Relaxed surfaces of LaCu4P2 (P42/mnm)

Miller indices refer to the conventional cell with roughly a = 7.2 Å, c = 3.8 Å. A slab's termination, or an adsorbate's site, needn't be the most stable one. Unless it was free, the lattice is the bulk crystal's, which may come from another functional.

A (211) slab with H added as an adsorbate (24 Cu, 1 H, 6 La and 12 P atoms), relaxed in RPBE with the first 23 atoms held:
43
Lattice="8.468 0 0 -3.6651 10.2385 0 0 0 22.4168" pbc="T T F"
P 4.297 1.855 6.698
Cu 1.812 10.065 6.931
P 0.048 1.549 6.997
Cu 3.21 7.716 7.142
La -1.315 9.882 7.223
Cu 2.081 2.795 7.318
La 4.878 4.656 7.351
Cu -0.376 3.892 7.542
Cu 1.461 5.642 7.568
P 0.967 7.943 7.564
Cu -0.955 6.511 7.748
Cu 6.367 1.969 8.03
P 5.368 7.586 8.062
Cu 4.07 9.892 8.279
Cu 3.811 1.994 9.058
P 2.474 4.246 9.18
Cu 1.524 10.013 9.42
P 6.632 3.915 9.646
Cu -0.096 7.977 9.846
Cu 0.125 5.303 9.871
La 0.569 2.007 9.958
La 2.97 7.126 9.958
Cu 6.036 6.274 10.071
Cu -2.681 8.949 10.037
P 2.942 0.086 10.267
Cu 4.418 4.247 10.5
P 3.489 10.016 10.71
Cu 5.799 2.026 10.851
Cu 1.868 4.356 11.64
P 0.587 6.659 11.845
Cu 3.256 2.064 11.88
Cu -1.566 7.732 12.242
P 4.977 6.311 12.337
Cu 4.379 8.584 12.307
Cu 1.57 0.156 12.445
Cu 7.532 1.211 12.576
La 1.086 9.603 12.578
La -1.196 4.364 12.696
Cu 2.728 6.521 12.79
P 1.081 2.462 12.912
Cu 4.132 4.197 12.995
P 5.318 2.168 13.209
H -1.316 9.119 13.239

A (211) slab with H added as an adsorbate (24 Cu, 1 H, 6 La and 12 P atoms), relaxed in RPBE with the first 23 atoms held:
43
Lattice="8.468 0 0 -3.6651 10.2385 0 0 0 22.4168" pbc="T T F"
P 4.297 1.855 6.698
Cu 1.812 10.065 6.931
P 0.048 1.549 6.997
Cu 3.21 7.716 7.142
La -1.315 9.882 7.223
Cu 2.081 2.795 7.318
La 4.878 4.656 7.351
Cu -0.376 3.892 7.542
Cu 1.461 5.642 7.568
P 0.967 7.943 7.564
Cu -0.955 6.511 7.748
Cu 6.367 1.969 8.03
P 5.368 7.586 8.062
Cu 4.07 9.892 8.279
Cu 3.811 1.994 9.058
P 2.474 4.246 9.18
Cu 1.524 10.013 9.42
P 6.632 3.915 9.646
Cu -0.096 7.977 9.846
Cu 0.125 5.303 9.871
La 0.569 2.007 9.958
La 2.97 7.126 9.958
Cu 6.036 6.274 10.071
Cu -2.697 8.96 10.093
P 2.975 0.095 10.277
Cu 4.423 4.169 10.483
P 3.47 10.031 10.613
Cu 5.891 1.985 10.899
Cu 1.847 4.381 11.634
Cu 3.252 2.069 11.909
P 0.56 6.687 11.854
Cu -1.571 7.776 12.171
Cu 1.582 0.137 12.321
P 4.987 6.42 12.344
Cu 4.391 8.716 12.535
La 1.189 9.626 12.588
La -1.226 4.37 12.683
Cu 7.568 1.085 12.753
Cu 2.732 6.539 12.768
P 1.085 2.488 12.895
Cu 4.107 4.285 12.958
P 5.253 2.239 13.194
H 3.553 9.815 13.58

A (211) slab with H added as an adsorbate (24 Cu, 1 H, 6 La and 12 P atoms), relaxed in RPBE with the first 23 atoms held:
43
Lattice="8.468 0 0 -3.6651 10.2385 0 0 0 22.4168" pbc="T T F"
P 4.297 1.855 6.698
Cu 1.812 10.065 6.931
P 0.048 1.549 6.997
Cu 3.21 7.716 7.142
La -1.315 9.882 7.223
Cu 2.081 2.795 7.318
La 4.878 4.656 7.351
Cu -0.376 3.892 7.542
Cu 1.461 5.642 7.568
P 0.967 7.943 7.564
Cu -0.955 6.511 7.748
Cu 6.367 1.969 8.03
P 5.368 7.586 8.062
Cu 4.07 9.892 8.279
Cu 3.811 1.994 9.058
P 2.474 4.246 9.18
Cu 1.524 10.013 9.42
P 6.632 3.915 9.646
Cu -0.096 7.977 9.846
Cu 0.125 5.303 9.871
La 0.569 2.007 9.958
La 2.97 7.126 9.958
Cu 6.036 6.274 10.071
Cu -2.673 8.944 10.043
P 2.958 0.089 10.254
Cu 4.415 4.228 10.483
P 3.476 10.011 10.738
Cu 5.813 2.007 10.862
Cu 1.873 4.371 11.655
Cu 3.298 2.026 11.808
P 0.585 6.656 11.871
Cu -1.572 7.73 12.168
P 4.967 6.311 12.341
Cu 1.546 0.042 12.352
Cu 4.458 8.608 12.38
Cu 7.509 1.187 12.644
La -1.293 4.411 12.598
La 1.089 9.584 12.565
Cu 2.733 6.531 12.796
P 1.129 2.381 12.867
Cu 4.121 4.178 12.972
P 5.312 2.147 13.249
H 1.409 2.575 14.253

A (211) slab with CH3 added as an adsorbate (1 C, 24 Cu, 3 H, 6 La and 12 P atoms), relaxed in RPBE with the first 23 atoms held:
46
Lattice="8.468 0 0 -3.6651 10.2385 0 0 0 22.4168" pbc="T T F"
P 4.297 1.855 6.698
Cu 1.812 10.065 6.931
P 0.048 1.549 6.997
Cu 3.21 7.716 7.142
La -1.315 9.882 7.223
Cu 2.081 2.795 7.318
La 4.878 4.656 7.351
Cu -0.376 3.892 7.542
Cu 1.461 5.642 7.568
P 0.967 7.943 7.564
Cu -0.955 6.511 7.748
Cu 6.367 1.969 8.03
P 5.368 7.586 8.062
Cu 4.07 9.892 8.279
Cu 3.811 1.994 9.058
P 2.474 4.246 9.18
Cu 1.524 10.013 9.42
P 6.632 3.915 9.646
Cu -0.096 7.977 9.846
Cu 0.125 5.303 9.871
La 0.569 2.007 9.958
La 2.97 7.126 9.958
Cu 6.036 6.274 10.071
Cu -2.653 8.968 10.026
P 2.98 0.097 10.288
Cu 4.412 4.246 10.506
P 3.465 10.017 10.73
Cu 5.802 2.014 10.866
Cu 1.86 4.463 11.685
P 0.57 6.658 11.777
Cu 3.253 2.044 11.898
Cu -1.576 7.7 12.151
P 4.865 6.298 12.272
Cu 4.546 8.654 12.321
Cu 1.552 0.144 12.35
Cu 7.56 1.247 12.595
La -1.238 4.398 12.689
La 1.132 9.513 12.695
P 1.11 2.522 12.908
Cu 4.134 4.18 12.987
Cu 2.698 6.875 13.066
P 5.318 2.155 13.213
C 2.084 7.891 14.757
H 0.994 7.971 14.965
H 2.562 8.854 15.034
H 2.461 7.177 15.509

A (211) slab (24 Cu, 6 La and 12 P atoms), relaxed in RPBE with the first 23 atoms held:
42
Lattice="8.468 0 0 -3.6651 10.2385 0 0 0 22.4168" pbc="T T F"
P 4.297 1.855 6.698
Cu 1.812 10.065 6.931
P 0.048 1.549 6.997
Cu 3.21 7.716 7.142
La -1.315 9.882 7.223
Cu 2.081 2.795 7.318
La 4.878 4.656 7.351
Cu -0.376 3.892 7.542
Cu 1.461 5.642 7.568
P 0.967 7.943 7.564
Cu -0.955 6.511 7.748
Cu 6.367 1.969 8.03
P 5.368 7.586 8.062
Cu 4.07 9.892 8.279
Cu 3.811 1.994 9.058
P 2.474 4.246 9.18
Cu 1.524 10.013 9.42
P 6.632 3.915 9.646
Cu -0.096 7.977 9.846
Cu 0.125 5.303 9.871
La 0.569 2.007 9.958
La 2.97 7.126 9.958
Cu 6.036 6.274 10.071
Cu -2.659 8.949 10.049
P 2.967 0.096 10.265
Cu 4.415 4.231 10.495
P 3.466 10.006 10.736
Cu 5.792 2.018 10.856
Cu 1.867 4.365 11.641
Cu 3.233 2.053 11.888
P 0.573 6.671 11.856
Cu -1.573 7.744 12.176
Cu 1.511 0.126 12.37
P 4.976 6.311 12.35
Cu 4.475 8.611 12.353
Cu 7.522 1.222 12.597
La 1.059 9.606 12.56
La -1.215 4.368 12.693
Cu 2.731 6.541 12.776
P 1.086 2.467 12.923
Cu 4.125 4.193 12.984
P 5.302 2.165 13.217
